Relaxed crystal structures

AgCdInS3 (Cm), relaxed in r2SCAN:
{"group": "Cm", "cell": {"a": 13.714, "b": 4.095, "c": 5.901, "beta": 115.55}, "sites": [["Ag", "2a", 0, 0, 0], ["Cd", "2a", 0.3359, 0, 0.3365], ["In", "2a", 0.663, 0, 0.6503], ["S", "2a", 0.1675, 0, 0.9057], ["S", "2a", 0.5009, 0, 0.2558], ["S", "2a", 0.8289, 0, 0.5835]]}

AgCdInS3 (Pna21), relaxed in r2SCAN:
{"group": "Pna2_1", "cell": {"a": 21.284, "b": 8.313, "c": 6.756}, "sites": [["Ag", "4a", 0.029, 0.1266, 0.0034], ["In", "4a", 0.0249, 0.624, -0.004], ["Ag", "4a", 0.1376, 0.6322, 0.5], ["In", "4a", 0.1395, 0.1346, 0.4973], ["Cd", "4a", 0.1941, 0.3854, -0.0027], ["Cd", "4a", 0.1934, 0.8821, -0.0011], ["S", "4a", 0.0288, 0.1272, 0.3814], ["S", "4a", 0.0251, 0.6217, 0.3637], ["S", "4a", 0.1351, 0.6339, 0.8783], ["S", "4a", 0.1413, 0.1336, 0.8642], ["S", "4a", 0.1938, 0.378, 0.375], ["S", "4a", 0.1922, 0.888, 0.3764]]}

BiInSeS2 (P21/m), relaxed in r2SCAN:
{"group": "P2_1/m", "cell": {"a": 6.694, "b": 3.997, "c": 10.087, "beta": 90.54}, "sites": [["Bi", "2e", 0.1041, 0.25, 0.3529], ["In", "2e", 0.7362, 0.25, 0.99], ["Se", "2e", 0.0768, 0.25, 0.8453], ["S", "2e", 0.4226, 0.25, 0.1411], ["S", "2e", 0.7594, 0.25, 0.4868]]}

BiInSeS2 (Pnma), relaxed in r2SCAN:
{"group": "Pnma", "cell": {"a": 9.453, "b": 3.997, "c": 13.544}, "sites": [["In", "4c", 0.1473, 0.25, 0.0455], ["Bi", "4c", 0.4848, 0.75, 0.1443], ["S", "4c", -0.0017, 0.75, 0.1122], ["S", "4c", 0.3394, 0.75, 0.9795], ["Se", "4c", 0.303, 0.25, 0.2109]]}

BiInS2 (P-1), relaxed in r2SCAN:
{"group": "P-1", "cell": {"a": 6.344, "b": 6.069, "c": 11.759, "alpha": 103.43, "beta": 90.59, "gamma": 87.41}, "sites": [["Bi", "2i", 0.1959, 0.8173, 0.0789], ["Bi", "2i", 0.7199, 1.1763, 0.4738], ["In", "2i", 0.5859, 0.3138, 0.1464], ["In", "2i", 0.0835, 0.4854, 0.345], ["S", "2i", 0.5514, 0.9117, 0.1735], ["S", "2i", 0.1857, 0.4181, 0.13], ["S", "2i", 0.0755, 1.0736, 0.3621], ["S", "2i", 0.6771, 0.5178, 0.3539]]}

TlBiS2 (P-1), no spin, relaxed in r2SCAN:
{"group": "P-1", "cell": {"a": 6.085, "b": 6.352, "c": 12.532, "alpha": 98.59, "beta": 105.24, "gamma": 80.4}, "sites": [["Bi", "2i", 0.0744, 0.8701, 0.1373], ["Bi", "2i", 0.6998, 0.9923, 0.3807], ["Tl", "2i", 0.5421, 0.375, 0.1268], ["Tl", "2i", 0.1697, 0.4928, 0.3643], ["S", "2i", 0.6574, 0.8827, 0.1599], ["S", "2i", 0.0319, 0.2539, 0.0914], ["S", "2i", 0.2662, 1.0045, 0.3679], ["S", "2i", 0.6939, 0.3895, 0.3808]]}
